Relaxed surfaces of Y2ReIr3 (R-3m)

Miller indices refer to the conventional cell with roughly a = 5.4 Å, c = 12.7 Å. A slab's termination, or an adsorbate's site, needn't be the most stable one. Unless it was free, the lattice is the bulk crystal's, which may come from another functional.

A (01-12) slab with Ir6Y8 beyond the crystal's formula (Ir18Re4Y16), relaxed in r2SCAN:
38
Lattice="7.5769 0 0 0.3899 7.5668 0 0 0 28.5468" pbc="T T F"
Y 6.839 4.781 8.129
Y 2.877 0.948 8.282
Ir 0.973 2.967 8.853
Y 6.936 0.783 9.529
Y 3.242 4.46 9.528
Ir 6.112 3.546 10.491
Ir 0.526 5.433 10.498
Ir 4.182 1.54 10.59
Ir 2.626 7.244 10.6
Y 5.437 6.248 11.371
Y 1.477 2.434 11.492
Re 4.4 3.366 12.347
Ir 6.21 1.486 12.369
Ir 2.576 5.218 12.382
Re 0.79 7.133 12.353
Y 7.295 4.297 13.341
Y 3.337 0.464 13.386
Ir 0.585 1.379 14.273
Ir 2.589 3.259 14.295
Ir 4.568 5.162 14.273
Ir 6.547 7.065 14.252
Y 5.41 2.293 15.161
Y 1.841 6.027 15.206
Ir 2.537 1.271 16.178
Re 0.77 3.191 16.194
Ir 6.56 5.106 16.165
Re 4.737 6.958 16.2
Y 7.27 0.323 17.054
Y 3.7 4.076 17.176
Ir 6.511 3.08 17.947
Ir 4.565 1.218 17.957
Ir 1.034 4.891 18.049
Ir 3.024 6.778 18.056
Y 1.811 1.974 19.018
Y 5.894 5.864 19.019
Ir 0.587 7.357 19.694
Y 5.869 1.809 20.265
Y 2.297 5.543 20.418

A (01-12) slab with Ir6Y6 beyond the crystal's formula (Ir18Re4Y14), relaxed in r2SCAN:
36
Lattice="5.218 0 0 0 10.9876 0 0 0 28.5468" pbc="T T F"
Y 2.497 2.745 8.156
Ir 5.131 2.747 8.898
Y 4.406 5.506 9.528
Y 4.405 10.974 9.522
Ir 1.655 1.347 10.516
Ir 1.664 4.14 10.524
Ir 1.741 6.976 10.643
Ir 1.736 9.512 10.64
Y 4.274 2.742 11.444
Y 4.453 8.247 11.513
Ir 3.228 0.009 12.332
Re 0.571 5.503 12.345
Ir 3.227 5.487 12.335
Re 0.578 10.982 12.356
Y 1.855 2.737 13.354
Y 1.94 8.251 13.398
Ir 4.621 1.373 14.273
Ir 4.608 4.118 14.278
Ir 4.621 6.867 14.273
Ir 4.634 9.616 14.268
Y 2.084 5.484 15.149
Y 2.17 0.01 15.193
Ir 0.796 2.738 16.215
Re 3.446 2.753 16.19
Ir 0.798 8.247 16.212
Re 3.453 8.231 16.202
Y 4.789 5.487 17.034
Y 4.968 0.005 17.103
Ir 2.288 4.223 17.907
Ir 2.284 6.758 17.904
Ir 2.369 1.4 18.031
Ir 2.36 9.595 18.022
Y 4.838 2.76 19.024
Y 4.836 8.229 19.019
Ir 4.111 0 19.649
Y 1.528 0.001 20.391

A (01-12) slab with Ir4Y4 beyond the crystal's formula (Ir10Re2Y8), relaxed in r2SCAN:
20
Lattice="5.218 0 0 0 5.4938 0 0 0 26.6336" pbc="T T F"
Y 2.531 2.747 7.169
Ir 5.184 2.747 7.908
Y 4.511 0 8.489
Ir 1.717 1.391 9.603
Ir 1.717 4.103 9.603
Y 4.336 2.747 10.488
Re 0.571 0 11.404
Ir 3.239 0 11.364
Y 1.889 2.747 12.421
Ir 4.621 1.373 13.317
Ir 4.621 4.12 13.317
Y 2.136 0 14.212
Re 3.454 2.747 15.229
Ir 0.785 2.747 15.27
Y 4.907 0 16.146
Ir 2.308 1.356 17.031
Ir 2.308 4.138 17.031
Y 4.731 2.747 18.145
Ir 4.059 0 18.726
Y 1.493 0 19.465

A (01-12) slab with Ir4Y6 beyond the crystal's formula (Ir16Re4Y14), relaxed in r2SCAN:
34
Lattice="5.218 0 0 0 10.9876 0 0 0 28.5468" pbc="T T F"
Y 1.785 8.231 8.322
Y 4.293 0.126 9.613
Y 4.27 5.361 9.623
Ir 1.677 6.804 10.491
Ir 1.697 9.661 10.485
Ir 1.736 1.49 10.649
Ir 1.718 4.009 10.657
Y 4.41 8.234 11.294
Y 4.432 2.752 11.594
Re 0.595 0.006 12.339
Ir 3.222 10.986 12.349
Re 0.585 5.487 12.374
Ir 3.202 5.5 12.373
Y 1.922 8.216 13.302
Y 1.926 2.772 13.42
Ir 4.637 9.594 14.246
Ir 4.621 1.373 14.273
Ir 4.605 4.141 14.301
Ir 4.621 6.867 14.273
Y 2.099 10.962 15.127
Y 2.103 5.518 15.245
Ir 0.803 2.748 16.198
Re 3.429 2.741 16.208
Ir 0.822 8.235 16.174
Re 3.439 8.247 16.173
Y 4.81 10.982 16.953
Y 4.832 5.501 17.253
Ir 2.288 1.257 17.898
Ir 2.307 9.726 17.889
Ir 2.328 4.074 18.061
Ir 2.347 6.93 18.056
Y 4.949 2.621 18.933
Y 4.973 8.373 18.923
Y 2.24 5.503 20.225

A (01-12) slab with Ir2Y2 beyond the crystal's formula (Ir11Re3Y8), relaxed in r2SCAN:
22
Lattice="5.218 0 0 0 5.4938 0 0 0 28.4982" pbc="T T F"
Y 4.184 0 7.741
Ir 1.724 1.474 8.699
Ir 1.724 4.02 8.699
Y 4.424 2.747 9.604
Re 0.597 0 10.404
Ir 3.219 0 10.447
Y 1.92 2.747 11.46
Ir 4.617 1.364 12.366
Ir 4.617 4.13 12.366
Y 2.094 0 13.28
Ir 0.849 2.747 14.249
Re 3.458 2.747 14.249
Y 4.823 0 15.218
Ir 2.3 1.364 16.132
Ir 2.3 4.13 16.132
Y 4.997 2.747 17.038
Re 1.101 0 18.094
Ir 3.697 0 18.051
Y 2.493 2.747 18.895
Ir 5.192 1.474 19.799
Ir 5.192 4.02 19.799
Y 2.733 0 20.758

A (01-12) slab with Ir2Y6 beyond the crystal's formula (Ir20Re6Y18), relaxed in r2SCAN:
44
Lattice="5.4938 0 0 0 10.436 0 0 0 32.3246" pbc="T T F"
Y 0.18 0.277 9.477
Y 0.245 6.527 9.574
Y 4.084 3.381 9.821
Ir 1.416 3.613 10.494
Ir 4.094 8.683 10.6
Ir 1.585 8.669 10.656
Y 2.732 0.735 11.517
Y 2.84 6.006 11.521
Ir 5.449 2.044 12.275
Re 0.047 4.592 12.282
Ir 0.047 7.221 12.389
Re 5.49 9.847 12.406
Y 2.792 3.286 13.356
Y 2.747 8.487 13.44
Ir 1.361 0.627 14.272
Ir 4.119 0.603 14.27
Ir 1.356 5.768 14.272
Ir 4.149 5.798 14.282
Y 0.016 3.115 15.197
Y 0.008 8.33 15.21
Re 2.747 1.76 16.162
Ir 2.749 4.358 16.154
Re 2.747 6.978 16.162
Ir 2.745 9.597 16.171
Y 5.478 0.405 17.128
Y 5.486 5.626 17.114
Ir 1.345 8.157 18.043
Ir 1.375 2.917 18.055
Ir 4.132 2.893 18.053
Ir 4.138 8.187 18.052
Y 2.747 5.469 18.884
Y 2.702 0.233 18.968
Re 0.003 4.109 19.919
Ir 5.447 6.735 19.936
Ir 0.045 1.476 20.049
Re 5.447 9.363 20.042
Y 2.761 2.785 20.808
Y 2.653 7.95 20.804
Ir 1.399 5.272 21.725
Ir 3.909 5.286 21.669
Ir 4.078 10.343 21.831
Y 1.41 0.139 22.504
Y 5.314 3.243 22.848
Y 5.249 7.429 22.75
